Relaxed structures: I4/mmm WSi2(110) on Cm InGa3N4(010) [wurtzite (11-20)]

7 cells of WSi2(110) on 2 of InGa3N4(010), with [1-1-3] along [001]; the film is strained by +2.8% and −4.7% in the plane and +1.1% along its normal. The learned potential PET-MAD placed the film on the substrate, for up to three pairs of terminations. DFT then relaxed up to 6 Å on each side of the interface, with the rest of the substrate held and the rest of the film rigid, and the same atoms of each slab alone.

The strained slab of I4/mmm WSi2(110) alone (84 Si and 42 W atoms), relaxed in r2SCAN+rVV10:
126
Lattice="-11.3533 0 0 5.6253 -10.6655 0 0 0 25.6" pbc="T T F"
Si -4.952 -10.357 7.037
Si 1.437 -9.284 7.037
Si -0.89 -8.833 7.037
Si -5.854 -7.76 7.037
Si 3.172 -7.31 7.037
Si -1.792 -6.236 7.037
Si -4.119 -5.786 7.037
Si 2.27 -4.713 7.037
Si -0.057 -4.263 7.037
Si -5.021 -3.189 7.037
Si -7.348 -2.739 7.037
Si -0.959 -1.665 7.037
Si -3.286 -1.215 7.037
Si -8.25 -0.142 7.037
W 3.919 -9.82 7.185
W -3.372 -8.297 7.185
W 0.69 -6.773 7.185
W -6.601 -5.25 7.185
W -2.539 -3.726 7.185
W -9.83 -2.202 7.185
W -5.768 -0.679 7.185
Si 5.126 -10.068 9.35
Si -2.165 -8.545 9.35
Si 1.897 -7.021 9.35
Si -5.395 -5.497 9.35
Si -1.332 -3.974 9.35
Si -8.624 -2.45 9.35
Si -4.562 -0.927 9.35
W -3.788 -10.582 9.398
Si 2.713 -9.573 9.35
W 0.274 -9.059 9.398
Si -4.578 -8.049 9.35
W -7.017 -7.535 9.398
Si -0.516 -6.526 9.35
W -2.955 -6.012 9.398
Si -7.807 -5.002 9.35
W 1.107 -4.488 9.398
Si -3.745 -3.478 9.35
W -6.184 -2.964 9.398
Si 0.317 -1.955 9.35
W -2.122 -1.441 9.398
Si -6.974 -0.431 9.35
Si -4.998 -10.333 11.654
W 3.92 -9.821 11.657
Si 1.486 -9.309 11.653
Si -0.936 -8.809 11.654
W -3.371 -8.297 11.657
Si -5.805 -7.785 11.653
Si 3.126 -7.286 11.654
W 0.691 -6.774 11.657
Si -1.743 -6.262 11.653
Si -4.165 -5.762 11.654
W -6.6 -5.25 11.657
Si 2.319 -4.738 11.653
Si -0.103 -4.238 11.654
W -2.538 -3.726 11.657
Si -4.972 -3.214 11.653
Si -7.395 -2.715 11.654
W -9.829 -2.203 11.657
Si -0.91 -1.691 11.653
Si -3.333 -1.191 11.654
W -5.767 -0.679 11.657
Si -8.201 -0.167 11.653
W -3.787 -10.584 13.934
Si 5.129 -10.071 13.934
Si 2.714 -9.57 13.935
W 0.275 -9.06 13.934
Si -2.162 -8.548 13.934
Si -4.577 -8.047 13.935
W -7.016 -7.536 13.934
Si 1.9 -7.024 13.934
Si -0.515 -6.523 13.935
W -2.954 -6.013 13.934
Si -5.392 -5.5 13.934
Si -7.806 -5 13.935
W 1.108 -4.489 13.934
Si -1.329 -3.977 13.934
Si -3.744 -3.476 13.935
W -6.183 -2.965 13.934
Si -8.621 -2.453 13.934
Si 0.318 -1.952 13.935
W -2.121 -1.442 13.934
Si -4.559 -0.929 13.934
Si -6.973 -0.429 13.935
Si -5 -10.328 16.23
W 3.921 -9.819 16.162
Si 1.489 -9.308 16.23
Si -0.938 -8.805 16.23
W -3.371 -8.295 16.162
Si -5.802 -7.785 16.23
Si 3.124 -7.281 16.23
W 0.692 -6.772 16.162
Si -1.74 -6.261 16.23
Si -4.167 -5.757 16.23
W -6.6 -5.248 16.162
Si 2.322 -4.737 16.23
Si -0.105 -4.234 16.23
W -2.538 -3.725 16.162
Si -4.969 -3.214 16.23
Si -7.396 -2.71 16.23
W -9.829 -2.201 16.162
Si -0.907 -1.69 16.23
Si -3.334 -1.187 16.23
W -5.767 -0.677 16.162
Si -8.198 -0.166 16.23
W -3.787 -10.581 18.381
W 0.275 -9.058 18.381
W -7.017 -7.534 18.381
W -2.954 -6.011 18.381
W 1.108 -4.487 18.381
W -6.184 -2.963 18.381
W -2.122 -1.44 18.381
Si 5.089 -10.046 18.546
Si 2.749 -9.59 18.55
Si -2.202 -8.522 18.546
Si -4.543 -8.067 18.55
Si 1.86 -6.998 18.546
Si -0.48 -6.543 18.55
Si -5.431 -5.475 18.546
Si -7.772 -5.019 18.55
Si -1.369 -3.951 18.546
Si -3.71 -3.496 18.55
Si -8.66 -2.427 18.546
Si 0.353 -1.972 18.55
Si -4.598 -0.904 18.546
Si -6.939 -0.449 18.55
